Relaxed surfaces of HfY2Sn2Pb6Te13 (P-1)

Miller indices refer to the conventional cell with roughly a = 10.1 Å, b = 10.0 Å, c = 10.1 Å, alpha = 107.1°, beta = 107.3°, gamma = 107.7°. A slab's termination, or an adsorbate's site, needn't be the most stable one. Unless it was free, the lattice is the bulk crystal's, which may come from another functional.

A (1-10) slab (2 Hf, 12 Pb, 4 Sn, 26 Te and 4 Y atoms), relaxed in r2SCAN+rVV10:
48
Lattice="9.9864 0 0 4.1008 10.1222 0 0 0 33.4341" pbc="T T F"
Sn 3.993 6.387 8.018
Te 11.211 5.66 8.145
Te 5.071 4.074 9.49
Pb 2.096 3.326 9.979
Te 4.087 8.329 10.305
Pb 11.08 7.372 10.662
Te 9.09 2.12 10.892
Te 8.023 6.424 11.34
Pb 6.101 1.756 11.517
Te 2.78 0.646 11.932
Y 5.099 5.945 11.933
Te 12.027 5.092 12.524
Hf 0.085 0.034 12.703
Y 9.022 4.177 13.133
Te 11.331 9.471 13.32
Pb 7.988 8.403 13.743
Te 6.08 3.638 13.856
Te 5.022 7.904 14.327
Pb 2.98 2.49 14.49
Te 9.98 1.813 14.936
Pb 12.046 7.008 15.303
Te 9.076 5.991 15.691
Sn 6.86 1.039 15.839
Te 4.026 0.299 16.412
Te 3.059 4.582 17.022
Sn 10.211 3.842 17.595
Te 12.096 9.013 17.743
Pb 9.126 7.995 18.131
Te 7.091 3.069 18.498
Pb 4.104 2.392 18.944
Te 6.164 7.1 19.108
Te 1.004 1.244 19.578
Pb 3.197 6.601 19.691
Te 9.841 5.533 20.115
Y 8.049 0.705 20.301
Hf 6.999 4.847 20.731
Te 9.145 9.912 20.91
Te 4.305 4.236 21.503
Y 6.086 9.059 21.501
Pb 10.97 3.126 21.917
Te 13.149 8.58 22.094
Te 7.981 2.761 22.542
Pb 10.091 7.632 22.772
Te 7.099 6.675 23.129
Pb 4.989 1.556 23.455
Te 2.014 0.807 23.944
Te 9.961 9.344 25.289
Sn 7.193 8.617 25.416

A (1-10) slab (2 Hf, 12 Pb, 4 Sn, 26 Te and 4 Y atoms), relaxed in r2SCAN+rVV10:
48
Lattice="9.9864 0 0 4.1008 10.1222 0 0 0 31.04" pbc="T T F"
Te 2.993 4.591 7.666
Sn 10.394 3.66 8.396
Te 12.138 9.064 8.358
Pb 9.391 8.093 8.954
Te 7.049 3.084 9.116
Pb 4.08 2.544 9.56
Te 6.173 7.062 9.729
Pb 3.153 6.713 10.028
Te 0.983 1.259 10.191
Te 9.838 5.536 10.686
Y 7.983 0.685 10.834
Hf 7.009 4.792 11.34
Te 9.105 9.901 11.392
Y 6.13 9.018 12.026
Te 4.269 4.246 12.119
Pb 11.028 3.113 12.738
Te 13.181 8.584 12.733
Te 8.005 2.767 13.155
Pb 10.132 7.547 13.339
Te 7.12 6.711 13.74
Pb 5.052 1.773 14.059
Te 2.071 0.764 14.534
Sn 3.96 6.173 14.691
Te 11.147 5.215 15.226
Te 10.107 9.429 15.814
Sn 7.307 8.472 16.349
Te 5.096 3.759 16.506
Pb 2.114 2.75 16.981
Te 4.147 7.934 17.3
Pb 11.121 7.097 17.701
Te 9.148 1.755 17.885
Pb 6.124 1.41 18.302
Te 8.073 6.061 18.307
Te 2.898 0.277 18.921
Y 5.137 5.627 19.014
Te 2.163 4.744 19.648
Hf 4.258 9.853 19.7
Y 9.17 3.838 20.206
Te 11.416 9.109 20.354
Te 6.184 3.263 20.849
Pb 8.115 7.932 21.012
Te 5.094 7.583 21.311
Pb 3.086 1.979 21.48
Te 10.104 1.438 21.924
Pb 11.862 6.552 22.086
Sn 6.759 0.862 22.644
Te 9.116 5.581 22.682
Te 8.274 10.054 23.374

A (01-3) slab (4 Hf, 24 Pb, 8 Sn, 52 Te and 8 Y atoms), relaxed in r2SCAN+rVV10:
96
Lattice="10.173 0 0 2.453 25.706 0 0 0 25.2604" pbc="T T F"
Te 3.977 2.198 7.376
Te 8.444 23.768 7.418
Te 5.794 7.868 7.611
Te 10.703 9.736 7.713
Te 4.125 11.486 7.796
Te 8.606 13.603 7.848
Te 2.345 15.514 7.805
Te 6.431 17.656 7.803
Te 7.995 4.13 7.874
Te 2.211 6.086 7.893
Te 10.478 19.745 7.925
Te 4.381 21.829 7.918
Te 10.138 0.139 8.001
Pb 6.955 1.209 8.037
Sn 1.112 3.103 8.006
Sn 5.424 14.838 7.991
Pb 11.335 22.818 8.048
Y 5.04 4.943 8.08
Pb 9.446 16.556 8.133
Pb 3.41 18.871 8.06
Pb 7.468 20.986 8.05
Pb 5.638 24.897 8.084
Y 1.322 12.622 8.226
Hf 3.148 8.795 8.264
Pb 6.289 7.699 10.606
Hf 10.111 0.038 10.77
Pb 4.437 11.796 10.84
Te 0.905 2.811 10.939
Y 8.149 3.883 10.852
Pb 10.272 9.678 10.867
Pb 8.388 13.666 10.865
Te 5.399 14.804 10.922
Pb 2.384 15.781 10.904
Pb 6.409 17.945 10.895
Sn 10.482 19.75 10.87
Y 4.392 21.905 10.932
Te 7.356 0.911 11.032
Te 5.172 4.739 11.022
Te 3.214 8.736 11.015
Te 7.353 10.787 11.044
Sn 2.082 5.872 11.096
Te 9.291 6.714 11.061
Te 3.338 18.964 11.077
Te 7.371 20.972 11.13
Te 11.656 22.987 11.05
Te 5.167 24.888 11.084
Te 1.313 12.794 11.199
Te 9.487 16.882 11.268
Te 12.533 25.648 13.993
Te 8.081 4.029 14.062
Te 4.475 21.557 14.13
Te 2.041 6.036 14.216
Te 6.18 8.087 14.245
Te 10.276 10.109 14.2
Sn 7.312 10.951 14.165
Te 4.222 12.085 14.238
Te 2.038 15.912 14.228
Te 6.679 17.642 14.176
Te 10.364 19.543 14.21
Te 8.508 23.566 14.184
Te 3.994 2.02 14.338
Te 8.489 14.013 14.321
Y 7.455 20.625 14.329
Pb 7.01 1.043 14.357
Pb 1.006 3.157 14.395
Pb 4.957 5.027 14.42
Pb 9.295 7.146 14.393
Y 1.245 12.941 14.408
Sn 11.537 22.779 14.391
Pb 5.438 24.584 14.366
Hf 9.456 16.786 14.491
Pb 3.105 9.124 14.654
Y 8.072 4.202 17.034
Hf 6.246 8.029 16.996
Pb 10.121 0.267 17.128
Y 4.353 11.881 17.181
Pb 2.438 15.615 17.224
Pb 6.209 17.633 17.177
Pb 10.684 19.712 17.212
Pb 4.379 21.544 17.21
Pb 8.436 23.658 17.201
Sn 3.97 1.985 17.269
Sn 8.281 13.72 17.254
Te 9.429 16.685 17.259
Te 7.465 20.701 17.342
Te 11.541 22.785 17.335
Te 0.787 3.221 17.412
Te 7.183 10.737 17.367
Te 1.399 12.693 17.387
Te 7.048 1.31 17.455
Te 5.268 5.338 17.464
Te 8.864 7.088 17.547
Te 5.416 24.874 17.458
Te 3.6 8.956 17.65
Te 3.402 18.762 17.842
Te 5.416 14.626 17.884

A (1-30) slab (4 Hf, 24 Pb, 8 Sn, 52 Te and 8 Y atoms), relaxed in r2SCAN+rVV10:
96
Lattice="9.9864 0 0 -1.8667 26.3249 0 0 0 25.2043" pbc="T T F"
Te 1.904 14.597 7.308
Te 6.143 2.049 7.612
Te 9.97 0.058 7.706
Te 2.015 3.956 7.738
Te 6.18 12.017 7.704
Te 7.887 5.75 7.762
Te 0.078 10.038 7.847
Te 3.814 18.026 7.775
Te 0.223 19.796 7.838
Te 2.187 24.219 7.809
Pb 3.013 0.886 7.876
Sn 7.248 9.216 7.933
Pb 4.824 15.001 7.866
Te 8.343 16.209 7.877
Pb 3.321 21.309 7.942
Te 6.188 22.328 7.977
Y 9.005 2.894 8.069
Pb 1.133 7.129 8.119
Te 4.143 7.749 8.113
Pb -0.835 13.083 8.101
Pb 7.179 19.329 8.068
Sn 4.955 25.315 8.183
Y 5.022 4.801 8.292
Hf 1.117 17.096 8.275
Sn -1.678 26.227 10.645
Pb 6.126 12.037 10.721
Sn 7.92 16 10.803
Te 3.087 0.902 10.907
Pb 1.939 3.84 10.885
Pb 7.965 5.841 10.879
Hf 4.071 7.893 10.933
Te 6.874 8.847 10.911
Te 5.04 15 10.909
Pb 4.073 18.017 10.864
Y 0.151 20.097 10.891
Te -0.881 22.964 10.912
Pb 2.117 24.203 10.866
Te 8.991 2.75 10.997
Pb 0.195 10.104 11.038
Te 1.076 17.073 11.011
Te 3.145 21.116 10.992
Y 6.148 22.186 11.01
Te 3.218 10.641 11.077
Te 7.185 19.225 11.09
Te 5.005 5.088 11.232
Te 1.283 7.038 11.152
Te -0.862 13.136 11.207
Te 5.184 25.102 11.214
Te 6.181 1.556 13.972
Te 4.135 7.866 13.991
Te 0.194 19.832 13.997
Te 2.134 13.743 14.114
Te 6.101 22.328 14.127
Te 8.035 25.93 14.052
Te 2.195 3.893 14.208
Y 3.17 10.782 14.195
Te 6.173 11.853 14.213
Te 8.242 15.895 14.193
Pb -0.862 22.864 14.166
Pb 3.22 0.802 14.326
Pb 9.246 2.803 14.319
Te 8.099 5.741 14.297
Pb 7.202 8.765 14.338
Te 0.213 10.004 14.292
Y -0.819 12.871 14.314
Pb 5.246 14.951 14.341
Te 4.278 17.968 14.295
Te 2.445 24.121 14.293
Hf 5.248 25.075 14.271
Sn 1.399 16.968 14.401
Pb 3.193 20.931 14.483
Sn 1.011 6.741 14.559
Y 6.164 1.842 16.913
Hf 8.201 15.872 16.929
Sn 4.364 7.653 17.021
Y 2.181 3.749 17.135
Pb 2.14 13.639 17.136
Pb 0.168 19.885 17.103
Te 5.176 25.219 17.092
Pb -1.8 25.839 17.085
Te 3.131 10.641 17.227
Pb 8.173 5.757 17.328
Pb 5.998 11.659 17.263
Te 0.975 16.759 17.328
Pb 4.494 17.967 17.339
Sn 2.071 23.752 17.271
Te 3.299 0.893 17.443
Te 7.131 8.749 17.395
Te -0.89 13.172 17.367
Te 5.505 14.942 17.429
Te -0.745 22.93 17.357
Te 9.17 2.687 17.467
Te 1.216 6.585 17.498
Te 3.139 20.951 17.501
Te 5.042 4.595 17.593
Te 7.415 18.372 17.897

A (30-1) slab (4 Hf, 24 Pb, 8 Sn, 52 Te and 8 Y atoms), relaxed in r2SCAN+rVV10:
96
Lattice="9.9686 0 0 2.051 26.0345 0 0 0 25.4282" pbc="T T F"
Te 5.642 18.08 7.279
Te 5.579 8.034 7.695
Te 7.998 4.146 7.838
Te 7.911 13.926 7.768
Te 4.01 1.736 7.943
Te 4.028 11.618 7.937
Te 10.074 19.95 7.888
Te 3.921 22.044 7.881
Te 7.748 24.015 7.881
Pb 4.987 5.068 8.004
Te 1.876 6.374 7.983
Sn 6.959 11.08 7.994
Pb 4.748 15.337 8.011
Pb 6.94 20.872 8.019
Pb 10.775 22.93 7.986
Pb 1.138 2.859 8.125
Te 10.399 9.972 8.089
Pb 10.858 13.098 8.054
Te 1.785 16.242 8.118
Te 9.969 0.021 8.169
Sn 8.811 6.956 8.2
Y 3.011 19.024 8.194
Y 4.893 24.992 8.312
Hf 3.091 8.947 8.549
Pb 7.934 3.932 10.847
Pb 7.892 14.041 10.792
Sn 7.881 23.889 10.842
Sn 4.048 2.03 10.9
Te 4.94 4.941 11.03
Te 7.196 10.948 10.955
Pb 4.145 12.15 11.032
Pb 10.132 19.893 10.969
Te 10.928 23.299 11.015
Hf 9.881 0.024 11.075
Pb 1.931 6.096 11.088
Y 10.126 10.042 11.103
Te 1.056 13.049 11.115
Te 4.92 15.165 11.076
Y 1.963 16.073 11.148
Te 6.991 21.003 11.054
Pb 4.029 22.023 11.071
Te 7.158 0.926 11.153
Te 1.015 2.755 11.172
Te 8.887 7.203 11.211
Te 3.14 18.907 11.154
Te 4.798 25.08 11.249
Te 3.101 8.97 11.293
Te 9.042 17.065 11.462
Te 2.122 25.999 13.967
Te 6.012 8.059 14.135
Te 10.194 9.826 14.217
Te 6.365 17.984 14.179
Y 7.15 0.956 14.28
Te 8.057 3.98 14.313
Y 8.955 6.987 14.325
Pb 7.182 10.933 14.34
Te 8.098 14.274 14.257
Te 1.954 16.104 14.275
Te 8.023 24.157 14.274
Te 4.192 1.864 14.353
Pb 4.968 4.879 14.396
Te 4.172 12.088 14.398
Hf 9.2 17.005 14.353
Te 10.204 19.764 14.413
Pb 7.135 21.041 14.357
Te 4.172 22.06 14.374
Te 1.916 6.081 14.473
Sn 5.065 14.999 14.528
Pb 11 23.17 14.459
Pb 1.22 2.989 14.636
Pb 1.179 13.097 14.581
Sn 3.283 19.174 14.587
Hf 6.021 8.082 16.879
Y 6.271 18.072 17.116
Sn 10.27 10.073 17.228
Y 8.153 24.04 17.235
Te 7.327 0.787 17.311
Te 8.682 7.057 17.339
Pb 7.975 14.17 17.303
Te 9.112 17.008 17.259
Pb 4.365 1.692 17.417
Pb 8.224 3.931 17.375
Sn 2.154 5.95 17.435
Te 7.237 10.655 17.445
Pb 4.125 11.961 17.424
Pb 10.358 20.134 17.442
Pb 4.224 22.192 17.409
Te 5.085 5.411 17.491
Te 5.103 15.293 17.485
Te 3.416 19.048 17.547
Te 7.243 21.02 17.547
Te 11.059 23.114 17.54
Te 1.114 12.883 17.59
Te 1.202 3.103 17.66
Te 3.533 8.995 17.734
Te 5.522 24.983 18.149

A (1-11) slab (4 Hf, 24 Pb, 8 Sn, 52 Te and 8 Y atoms), relaxed in r2SCAN+rVV10:
96
Lattice="11.8804 0 0 1.2987 23.3818 0 0 0 27.2254" pbc="T T F"
Te 10.091 20.133 7.602
Te 10.617 0.856 8.111
Te 11.114 12.623 8.197
Sn 4.847 2.879 8.717
Te 11.961 5.246 8.67
Sn 5.354 14.629 8.654
Te 12.742 16.869 8.675
Pb 7.701 18.89 8.889
Pb 6.472 7.111 8.967
Pb 9.404 22.706 9.021
Te 1.412 9.323 9.188
Pb 8.568 11.342 9.23
Te 2.202 21.061 9.162
Pb 9.66 3.424 9.493
Te 2.396 1.509 9.576
Te 2.938 13.167 9.589
Pb 10.349 15.345 9.594
Te 4.108 5.486 10.003
Y 11.69 19.387 10.048
Te 4.749 17.115 10.065
Y 11.153 7.569 10.366
Te 5.755 9.593 10.432
Te 6.497 21.27 10.418
Hf 12.35 11.708 10.535
Hf 13.044 23.349 10.516
Te 7.283 13.716 10.661
Te 6.688 2.019 10.772
Y 1.482 4.011 11.042
Te 8.415 6.304 11.091
Y 2.159 15.756 11.118
Te 9.193 17.967 11.337
Pb 3.701 19.89 11.5
Pb 2.986 8.245 11.563
Te 10.086 10.286 11.593
Te 10.803 21.991 11.603
Pb 4.256 0.494 11.941
Pb 4.729 12.308 11.943
Te 10.965 2.423 11.998
Te 11.58 14.111 12.058
Pb 5.946 4.517 12.408
Pb 6.637 16.431 12.411
Sn 7.394 8.71 12.744
Te 1.216 18.285 12.663
Te 0.571 6.515 12.756
Sn 8.041 20.523 12.824
Te 2.029 10.851 12.991
Te 2.707 22.529 12.988
Te 3.283 3.178 13.567
Te 3.971 14.846 13.659
Te 5.225 7.173 14.234
Te 5.846 18.876 14.237
Sn 12.392 20.883 14.401
Sn 11.74 9.313 14.482
Te 6.682 11.509 14.469
Te 7.337 23.12 14.562
Pb 0.617 1.592 14.815
Pb 1.307 13.507 14.818
Te 7.555 3.912 15.167
Te 8.169 15.6 15.228
Pb 2.525 5.716 15.283
Pb 2.998 17.529 15.284
Te 9.048 7.738 15.632
Te 9.63 19.414 15.622
Pb 4.268 9.779 15.663
Pb 4.852 21.516 15.726
Te 9.941 0.057 15.889
Y 5.095 2.267 16.107
Te 10.72 11.719 16.135
Y 5.772 14.012 16.184
Te 12.446 16.004 16.453
Te 11.852 4.308 16.564
Hf 6.784 6.316 16.69
Hf 7.389 18.057 16.709
Te 1.499 8.431 16.793
Te 2.056 20.135 16.807
Y 7.982 10.455 16.859
Te 2.505 0.908 17.16
Te 3.146 12.537 17.222
Y 8.743 22.018 17.177
Pb 8.785 2.679 17.631
Te 4.316 4.856 17.636
Te 4.857 16.515 17.649
Pb 9.474 14.6 17.732
Pb 10.566 6.682 17.995
Te 5.842 8.7 18.037
Te 6.351 20.344 18.063
Pb 11.029 18.699 18.205
Pb 0.782 10.913 18.259
Pb 12.732 22.516 18.336
Sn 2.407 15.144 18.508
Te 6.392 1.155 18.551
Sn 1.9 3.395 18.571
Te 7.173 12.778 18.556
Te 8.021 5.4 19.029
Te 8.518 17.167 19.115
Te 10.342 21.272 19.623

A (10-1) slab (2 Hf, 12 Pb, 4 Sn, 26 Te and 4 Y atoms), relaxed in r2SCAN+rVV10:
48
Lattice="9.9686 0 0 -3.763 10.2526 0 0 0 32.0546" pbc="T T F"
Pb 4.492 5.437 7.939
Te 7.252 4.564 8.368
Te -1.759 8.957 8.791
Pb 1.062 8.243 9.516
Te 3.27 3.376 9.735
Te 4.344 7.34 10.31
Y 6.127 2.697 10.423
Sn 7.324 6.738 10.541
Te 9.008 1.711 10.732
Pb 2.007 0.612 11.195
Te 0.54 5.972 11.434
Te 5.171 0.014 11.843
Hf 3.298 5.237 12.055
Pb 4.551 9.596 12.598
Te 6.077 4.532 12.723
Sn -0.778 3.43 13.208
Te -2.448 8.649 13.24
Te 2.248 3.023 13.651
Y 0.492 7.942 13.831
Te 3.38 7.012 14.309
Pb 5.248 2.077 14.564
Te 8.284 1.284 15.094
Te -0.726 5.844 15.728
Pb 1.474 0.354 15.757
Pb 2.216 4.968 16.297
Te 0.654 9.729 16.326
Te 5.375 4.037 16.961
Pb 8.411 3.244 17.491
Te 6.516 8.561 17.746
Y -0.564 7.632 18.224
Te 1.442 2.298 18.403
Sn 4.468 1.891 18.847
Te 2.375 6.924 18.815
Te 7.582 0.789 19.332
Pb 5.345 5.978 19.456
Hf 0.392 0.084 19.999
Te -1.481 5.307 20.212
Te -0.613 9.602 20.62
Pb 1.683 4.71 20.859
Te 4.651 3.61 21.323
Sn 2.571 8.836 21.513
Y 7.532 2.624 21.632
Te 5.552 8.234 21.744
Te 0.42 1.946 22.32
Pb -1.135 7.331 22.538
Te 1.686 6.617 23.264
Te 6.407 0.757 23.686
Pb 5.404 10.137 24.116
